Relaxed structures from a DFT study of these cases, among others:
- the reaction Zr(OCH3)* + F* + CH3OH(g) → Zr(OCH3)2* + HF(g) at a top Zr atom (originally bonded to 6 F) on β-ZrF4(-111)
- the reaction Zr(OCH3)2* + 2 F* → Zr vacancy + ZrF2(OCH3)2(g) at a top Zr atom (originally bonded to 6 F) on β-ZrF4(-111)
- the reaction Zr* + 4 F* → Zr vacancy + ZrF4(g) at a top Zr atom (originally bonded to 6 F) on β-ZrF4(-111)
- the reaction Zr* + 4 F* + 2 CH3OH(g) → Zr vacancy + ZrF2(OCH3)2(g) + 2 HF(g) at a top Zr atom (originally bonded to 6 F) on β-ZrF4(-111)
- the etch reaction ZrF4(s) + 2 CH3OH(g) → ZrF2(OCH3)2(g) + 2 HF(g) of bulk ZrF4 (C2/c)
- the reaction Zr(OCH3)* + F* + Si(CH3)3(OCH3)(g) → Zr(OCH3)2* + SiF(CH3)3(g) at a top Zr atom (originally bonded to 6 F) on β-ZrF4(-111)
- the reaction Zr* + 4 F* + 2 Si(CH3)3(OCH3)(g) → Zr vacancy + ZrF2(OCH3)2(g) + 2 SiF(CH3)3(g) at a top Zr atom (originally bonded to 6 F) on β-ZrF4(-111)
- a top Zr atom (originally bonded to 6 F) carrying 1 OCH3 (the surface has 1 F fewer) on β-ZrF4(-111)

They can include metastable forms and reference structures, such as a clean host or a free molecule. Learned potentials proposed many of the starting structures, and made any amorphous part.

A slab (C2F106H6O2Zr27), relaxed in r2SCAN+rVV10 with the first 40 atoms held:
143
Lattice="12.5928 0 0 -5.6259 14.2797 0 0 0 30" pbc="T T F"
F 6.562 5.092 6
F 6.148 13.282 6.018
F -0.37 8.184 6.238
F 1.135 10.67 6.421
F 6.27 8.835 6.526
F -0.159 4.394 6.559
F 0.443 13.901 6.705
F 3.51 0.959 6.776
F 0.489 1.557 6.794
F 4.364 11.042 6.801
F -3.847 11.376 6.829
F 8.179 2.036 6.931
F 2.119 6.652 6.933
F -2.265 6.295 7.135
F 5.268 2.695 7.272
Zr 12.093 0.12 7.498
Zr 0.02 9.569 7.461
F -1.667 10.677 7.642
F 10.385 1.208 7.726
Zr 5.885 4.556 7.659
F 4.163 5.598 7.713
Zr 5.387 9.849 7.846
Zr 4.942 0.502 7.925
Zr -1.109 5.087 8.024
F 9.955 3.728 8.215
F 3.912 8.376 8.154
F -2.123 13.208 8.306
F -4.617 13.315 8.34
F 6.993 10.913 8.529
F 7.528 3.866 8.616
F 1.436 8.527 8.563
Zr -3.421 11.593 8.655
F 5.202 13.104 8.728
Zr 8.681 2.07 8.759
F 0.542 6.084 8.799
Zr 2.582 6.747 8.757
F -1.248 8.412 8.835
F 6.688 1.378 8.873
F 6.454 6.139 8.859
F 0.396 10.797 9.154
F 6.274 8.59 9.333
F -0.283 3.611 9.362
F -3.407 9.605 9.402
F 8.808 0.098 9.462
F -0.169 0.951 9.475
F 4.401 10.838 9.538
F 0.055 13.416 9.462
F 4.039 1.554 9.575
F 5.02 3.981 9.568
F 2.645 4.781 9.665
F -1.962 6.074 9.755
F 4.33 6.811 10.075
F 8.292 7.267 10.133
F 10.354 2.15 10.202
F -1.764 11.543 10.166
F 2.152 12.147 10.18
F 1.727 2.497 10.381
Zr -2.418 7.994 10.414
Zr 4.079 12.702 10.392
F -4.26 12.044 10.616
Zr 6.245 7.137 10.721
F 7.937 2.644 10.788
Zr 3.62 3.165 10.761
F 1.867 7.254 10.808
Zr 0.132 11.922 10.829
Zr -0.319 2.314 10.957
F -0.482 7.884 11.145
F 5.971 12.709 11.098
F 6.801 5.164 11.226
F 0.798 9.949 11.435
F 5.643 8.979 11.599
F 5.594 2.798 11.651
F -0.829 4.28 11.701
F -2.517 9.361 11.836
F -0.512 13.799 11.842
F 0.247 0.461 11.875
F 3.825 14.124 11.882
F 3.998 11.335 12.006
F 9.242 4.305 12.109
F 3.534 4.641 12.111
F -2.547 6.717 12.126
F 3.45 1.729 12.211
F 3.126 8.932 12.177
F -3.128 13.641 12.331
F 5.05 6.665 12.432
F 7.467 7.406 12.404
Zr 7.296 3.614 12.48
Zr 1.079 8.192 12.486
F -1.007 11.431 12.52
F 1.436 12.157 12.478
Zr 7.548 12.75 12.512
F 10.924 2.017 12.579
F 0.892 2.752 12.654
F 6.31 11.107 13.102
F -3.741 11.179 13.077
F -0.124 6.53 13.193
Zr -1.769 5.155 13.309
Zr 4.723 9.724 13.264
F 8.198 2.015 13.372
F 2.338 6.721 13.392
Zr 4.1 0.055 13.53
F -0.703 8.907 13.564
F 5.571 13.492 13.577
F 5.552 4.217 13.654
F 7.788 5.193 13.818
Zr 9.987 0.752 13.907
F 1.615 9.701 13.918
Zr 4.058 5.699 14.027
Zr -2.09 10.4 14.002
F 9.113 8.768 14.122
F 6.46 8.885 14.236
F 2.945 13.469 14.243
F 5.082 1.526 14.255
F 2.741 4.014 14.345
F -4.717 13.2 14.333
F 10.063 3.751 14.409
F -0.133 4.34 14.395
F 4.093 8.199 14.369
F 0.279 13.414 14.351
F 2.479 1.106 14.546
Zr 7.784 7.237 14.498
F 3.671 10.964 14.513
Zr 1.627 11.812 14.538
F -2.12 12.648 14.482
F 9.802 6.39 14.625
Zr 1.094 2.662 14.742
F 5.893 6.425 14.841
O 11.984 1.412 14.878
F -0.215 10.998 14.931
F 9.439 1.158 15.668
F 3.579 5.894 15.844
F -2.554 10.381 15.827
H 6.071 13.941 15.983
C 12.121 0.658 16.111
H 0.584 0.505 16.352
F 7.899 7.434 16.362
F 1.908 11.987 16.39
O 1.265 3.106 16.559
H 11.616 1.186 16.918
H 2.375 4.456 17.628
C 1.464 3.866 17.728
H 0.614 4.534 17.876
H 1.549 3.195 18.584

A slab (C2F106H6O2Zr27), relaxed in r2SCAN+rVV10 with the first 40 atoms held:
143
Lattice="12.5928 0 0 -5.6259 14.2797 0 0 0 30" pbc="T T F"
F 6.562 5.092 6
F 6.148 13.282 6.018
F -0.37 8.184 6.238
F 1.135 10.67 6.421
F 6.27 8.835 6.526
F -0.159 4.394 6.559
F 0.443 13.901 6.705
F 3.51 0.959 6.776
F 0.489 1.557 6.794
F 4.364 11.042 6.801
F -3.847 11.376 6.829
F 8.179 2.036 6.931
F 2.119 6.652 6.933
F -2.265 6.295 7.135
F 5.268 2.695 7.272
Zr 12.093 0.12 7.498
Zr 0.02 9.569 7.461
F -1.667 10.677 7.642
F 10.385 1.208 7.726
Zr 5.885 4.556 7.659
F 4.163 5.598 7.713
Zr 5.387 9.849 7.846
Zr 4.942 0.502 7.925
Zr -1.109 5.087 8.024
F 9.955 3.728 8.215
F 3.912 8.376 8.154
F -2.123 13.208 8.306
F -4.617 13.315 8.34
F 6.993 10.913 8.529
F 7.528 3.866 8.616
F 1.436 8.527 8.563
Zr -3.421 11.593 8.655
F 5.202 13.104 8.728
Zr 8.681 2.07 8.759
F 0.542 6.084 8.799
Zr 2.582 6.747 8.757
F -1.248 8.412 8.835
F 6.688 1.378 8.873
F 6.454 6.139 8.859
F 0.396 10.797 9.154
F -0.269 3.605 9.35
F 6.274 8.588 9.331
F -3.406 9.607 9.407
F 8.816 0.1 9.472
F -0.181 0.933 9.483
F 4.407 10.835 9.539
F 0.061 13.415 9.455
F 4.053 1.55 9.599
F 5.002 3.986 9.559
F 2.634 4.781 9.669
F -1.957 6.075 9.754
F 4.334 6.811 10.076
F 8.293 7.264 10.132
F 10.352 2.166 10.168
F -1.761 11.545 10.165
F 2.158 12.145 10.183
F 1.733 2.472 10.357
Zr -2.415 7.992 10.417
Zr 4.085 12.696 10.391
F -4.259 12.063 10.62
Zr 6.251 7.137 10.721
F 7.928 2.629 10.812
Zr 3.608 3.175 10.765
F 1.872 7.253 10.808
Zr 0.139 11.924 10.828
Zr -0.319 2.312 10.945
F -0.477 7.919 11.134
F 5.972 12.753 11.118
F 6.791 5.159 11.24
F 0.853 9.955 11.425
F 5.572 2.819 11.633
F 5.677 8.991 11.603
F -0.863 4.264 11.68
F -2.536 9.351 11.846
F -0.528 13.769 11.837
F 0.285 0.488 11.887
F 3.778 14.085 11.9
F 4.014 11.326 11.997
F 9.214 4.305 12.133
F 3.529 4.663 12.108
F -2.531 6.707 12.121
F 3.153 8.925 12.184
F 3.413 1.771 12.271
F -3.113 13.67 12.344
F 5.055 6.691 12.432
F 7.48 7.383 12.408
F 10.876 1.968 12.507
Zr 7.275 3.602 12.495
Zr 1.084 8.2 12.479
F -0.971 11.367 12.5
F 1.441 12.174 12.493
Zr -5.024 12.772 12.524
F 0.914 2.808 12.616
F 6.304 11.138 13.12
F -3.754 11.174 13.068
F -0.115 6.526 13.152
Zr -1.75 5.14 13.31
Zr 4.743 9.728 13.266
F 8.201 2.011 13.413
F 2.334 6.737 13.404
Zr 4.124 0.095 13.544
F -0.695 8.896 13.559
F 5.6 13.547 13.586
F 5.529 4.241 13.653
Zr 9.959 0.739 13.886
F 7.775 5.167 13.853
F 1.623 9.698 13.916
F 5.325 1.525 14.037
Zr 4.065 5.744 14.032
Zr -2.09 10.396 13.988
F 9.126 8.753 14.13
F 6.477 8.887 14.228
F 2.758 4.043 14.349
F -4.701 13.231 14.347
F 2.927 13.505 14.276
F 10.106 3.701 14.389
F -0.107 4.368 14.379
F 4.108 8.194 14.376
F -2.092 12.593 14.398
F 0.273 13.396 14.411
Zr 7.796 7.224 14.5
F 3.672 10.972 14.497
Zr 1.619 11.797 14.544
F -0.504 1.531 14.635
F 9.805 6.362 14.621
Zr 1.179 2.673 14.698
O 2.643 1.115 14.775
F 5.901 6.439 14.851
F -0.208 10.97 14.943
F 9.702 1.109 15.709
F -2.565 10.398 15.815
F 3.592 5.898 15.855
H 4.033 0.185 16.049
C 3.004 0.582 16.071
H -3.298 14.049 16.335
F 7.916 7.422 16.364
F 1.915 11.97 16.395
O 1.155 3.089 16.53
H 2.995 1.378 16.815
C 0.977 3.86 17.696
H -0.001 4.345 17.667
H 1.761 4.617 17.754
H 1.027 3.209 18.57

A slab (C2F106H6O2Zr27), relaxed in r2SCAN+rVV10 with the first 40 atoms held:
143
Lattice="12.5928 0 0 -5.6259 14.2797 0 0 0 30" pbc="T T F"
F 6.562 5.092 6
F 6.148 13.282 6.018
F -0.37 8.184 6.238
F 1.135 10.67 6.421
F 6.27 8.835 6.526
F -0.159 4.394 6.559
F 0.443 13.901 6.705
F 3.51 0.959 6.776
F 0.489 1.557 6.794
F 4.364 11.042 6.801
F -3.847 11.376 6.829
F 8.179 2.036 6.931
F 2.119 6.652 6.933
F -2.265 6.295 7.135
F 5.268 2.695 7.272
Zr 12.093 0.12 7.498
Zr 0.02 9.569 7.461
F -1.667 10.677 7.642
F 10.385 1.208 7.726
Zr 5.885 4.556 7.659
F 4.163 5.598 7.713
Zr 5.387 9.849 7.846
Zr 4.942 0.502 7.925
Zr -1.109 5.087 8.024
F 9.955 3.728 8.215
F 3.912 8.376 8.154
F -2.123 13.208 8.306
F -4.617 13.315 8.34
F 6.993 10.913 8.529
F 7.528 3.866 8.616
F 1.436 8.527 8.563
Zr -3.421 11.593 8.655
F 5.202 13.104 8.728
Zr 8.681 2.07 8.759
F 0.542 6.084 8.799
Zr 2.582 6.747 8.757
F -1.248 8.412 8.835
F 6.688 1.378 8.873
F 6.454 6.139 8.859
F 0.396 10.797 9.154
F 6.273 8.588 9.332
F -0.271 3.606 9.352
F -3.407 9.606 9.407
F 8.816 0.099 9.472
F -0.18 0.935 9.481
F 4.406 10.834 9.539
F 0.061 13.415 9.454
F 4.052 1.552 9.597
F 5.001 3.989 9.559
F 2.634 4.782 9.67
F -1.957 6.075 9.755
F 4.334 6.811 10.076
F 8.293 7.264 10.132
F 10.352 2.164 10.168
F -1.761 11.545 10.165
F 2.158 12.145 10.184
F 1.732 2.475 10.359
Zr -2.415 7.992 10.416
Zr 4.085 12.696 10.39
F -4.258 12.063 10.62
Zr 6.251 7.135 10.721
F 7.928 2.629 10.814
Zr 3.608 3.176 10.765
F 1.872 7.253 10.807
Zr 0.138 11.924 10.828
Zr -0.319 2.31 10.947
F -0.478 7.919 11.134
F 5.971 12.747 11.118
F 6.795 5.159 11.24
F 0.854 9.955 11.424
F 5.571 2.823 11.632
F 5.677 8.989 11.605
F -0.858 4.263 11.685
F -2.536 9.351 11.846
F -0.528 13.766 11.836
F 0.281 0.483 11.883
F 3.779 14.083 11.9
F 4.013 11.324 11.999
F 9.216 4.305 12.137
F 3.521 4.657 12.115
F -2.531 6.707 12.121
F 3.152 8.924 12.184
F 3.415 1.768 12.266
F -3.114 13.669 12.343
F 5.055 6.687 12.431
F 7.479 7.383 12.409
F 10.873 1.967 12.505
Zr 7.274 3.602 12.498
Zr 1.084 8.2 12.479
F -0.97 11.365 12.499
F 1.442 12.174 12.494
Zr -5.024 12.771 12.525
F 0.911 2.794 12.622
F 6.304 11.138 13.123
F -3.755 11.173 13.07
F -0.116 6.526 13.152
Zr -1.75 5.141 13.31
Zr 4.742 9.728 13.265
F 8.204 2.013 13.416
F 2.332 6.737 13.404
Zr 4.124 0.096 13.543
F -0.695 8.896 13.56
F 5.6 13.545 13.588
F 5.526 4.241 13.654
Zr 9.96 0.738 13.887
F 7.774 5.166 13.855
F 1.623 9.696 13.916
F 5.335 1.523 14.022
Zr 4.064 5.747 14.034
Zr -2.09 10.396 13.988
F 9.124 8.754 14.13
F 6.475 8.887 14.229
F -4.699 13.238 14.346
F 2.928 13.505 14.277
F 10.112 3.703 14.393
F 2.751 4.047 14.365
F -0.101 4.37 14.384
F 4.108 8.19 14.373
F -2.093 12.589 14.395
F 0.272 13.394 14.411
Zr 7.796 7.225 14.5
F 3.671 10.971 14.5
Zr 1.619 11.797 14.544
F -0.508 1.532 14.633
F 9.804 6.365 14.619
Zr 1.173 2.677 14.707
O 2.654 1.124 14.769
F 5.9 6.439 14.851
F -0.207 10.969 14.944
F 9.703 1.11 15.71
F -2.562 10.394 15.816
F 3.592 5.908 15.856
H 4.042 0.147 16.01
C 3.043 0.614 16.063
F 7.915 7.423 16.364
F 1.914 11.973 16.395
H -3.291 14.132 16.388
O 1.143 3.015 16.554
H 3.123 1.431 16.777
C 0.944 3.602 17.817
H 1.392 4.597 17.833
H -0.125 3.673 18.023
H 1.414 2.982 18.583

A slab (C2F106H6O2Zr27), relaxed in r2SCAN+rVV10 with the first 40 atoms held:
143
Lattice="12.5928 0 0 -5.6259 14.2797 0 0 0 30" pbc="T T F"
F 6.562 5.092 6
F 6.148 13.282 6.018
F -0.37 8.184 6.238
F 1.135 10.67 6.421
F 6.27 8.835 6.526
F -0.159 4.394 6.559
F 0.443 13.901 6.705
F 3.51 0.959 6.776
F 0.489 1.557 6.794
F 4.364 11.042 6.801
F -3.847 11.376 6.829
F 8.179 2.036 6.931
F 2.119 6.652 6.933
F -2.265 6.295 7.135
F 5.268 2.695 7.272
Zr 12.093 0.12 7.498
Zr 0.02 9.569 7.461
F -1.667 10.677 7.642
F 10.385 1.208 7.726
Zr 5.885 4.556 7.659
F 4.163 5.598 7.713
Zr 5.387 9.849 7.846
Zr 4.942 0.502 7.925
Zr -1.109 5.087 8.024
F 9.955 3.728 8.215
F 3.912 8.376 8.154
F -2.123 13.208 8.306
F -4.617 13.315 8.34
F 6.993 10.913 8.529
F 7.528 3.866 8.616
F 1.436 8.527 8.563
Zr -3.421 11.593 8.655
F 5.202 13.104 8.728
Zr 8.681 2.07 8.759
F 0.542 6.084 8.799
Zr 2.582 6.747 8.757
F -1.248 8.412 8.835
F 6.688 1.378 8.873
F 6.454 6.139 8.859
F 0.396 10.797 9.154
F 6.271 8.589 9.338
F -0.276 3.619 9.369
F -3.4 9.606 9.413
F 8.812 0.099 9.466
F -0.164 0.943 9.478
F 4.406 10.835 9.537
F 0.055 13.422 9.464
F 4.032 1.566 9.566
F 5.018 3.987 9.568
F 2.648 4.787 9.676
F -1.956 6.08 9.761
F 4.334 6.812 10.079
F 10.356 2.162 10.152
F 8.293 7.27 10.152
F -1.76 11.549 10.17
F 2.153 12.144 10.173
F 1.725 2.507 10.403
Zr -2.408 7.994 10.426
Zr 4.078 12.699 10.39
F -4.271 12.036 10.615
Zr 6.246 7.137 10.726
F 7.941 2.637 10.807
Zr 3.622 3.17 10.765
F 1.878 7.252 10.807
Zr 0.139 11.927 10.83
Zr -0.324 2.305 10.954
F -0.467 7.946 11.124
F 5.964 12.761 11.119
F 6.775 5.161 11.236
F 0.847 9.969 11.433
F 5.676 8.981 11.618
F 5.588 2.811 11.653
F -0.869 4.258 11.709
F 0.3 0.483 11.882
F -2.527 9.361 11.856
F -0.51 13.787 11.85
F 3.755 14.073 11.9
F 4.011 11.322 11.991
F 9.209 4.336 12.126
F -2.502 6.721 12.146
F 3.451 1.718 12.194
F 3.498 4.624 12.15
F 3.152 8.924 12.181
F -3.106 13.613 12.31
F 5.032 6.674 12.442
F 7.469 7.361 12.42
F 10.853 1.931 12.473
Zr 7.295 3.616 12.49
Zr 1.1 8.207 12.473
F -0.986 11.401 12.516
F 1.447 12.173 12.485
Zr 7.56 12.767 12.521
F 0.84 2.809 12.672
F -0.079 6.52 13.09
F 6.303 11.14 13.126
F -3.758 11.17 13.099
Zr -1.725 5.137 13.336
Zr 4.737 9.74 13.272
F 8.161 2 13.409
F 2.352 6.74 13.422
Zr 4.091 0.057 13.532
F -0.689 8.884 13.571
F 5.575 13.551 13.591
F 5.536 4.221 13.663
Zr 9.946 0.752 13.9
F 7.771 5.163 13.873
F 1.624 9.705 13.916
Zr 4.063 5.703 14.038
Zr -2.09 10.387 13.993
F 9.137 8.725 14.132
F 5.114 1.524 14.218
F 6.487 8.883 14.232
F 10.112 3.626 14.321
F -4.713 13.256 14.327
F 2.91 13.517 14.284
F 2.75 4.005 14.428
F 4.103 8.247 14.401
F 0.265 13.405 14.372
F 2.496 1.119 14.495
Zr 7.785 7.221 14.508
F 3.666 11 14.491
Zr 1.614 11.812 14.542
F -2.117 12.623 14.459
F -0.58 1.542 14.64
O -0.089 4.475 14.642
F 9.802 6.329 14.645
Zr 1.099 2.696 14.763
F 5.88 6.435 14.853
F -0.217 10.981 14.933
H -0.301 6.382 15.481
F 9.656 1.122 15.719
C 0.079 5.393 15.749
F 3.555 5.939 15.846
F -2.55 10.355 15.819
H 1.138 5.5 15.99
F 7.909 7.401 16.374
F 1.903 11.965 16.395
O 1.223 2.727 16.636
H -0.471 5.024 16.615
C 1.26 2.772 18.039
H 1.886 1.959 18.412
H 0.25 2.658 18.437
H 1.678 3.726 18.365
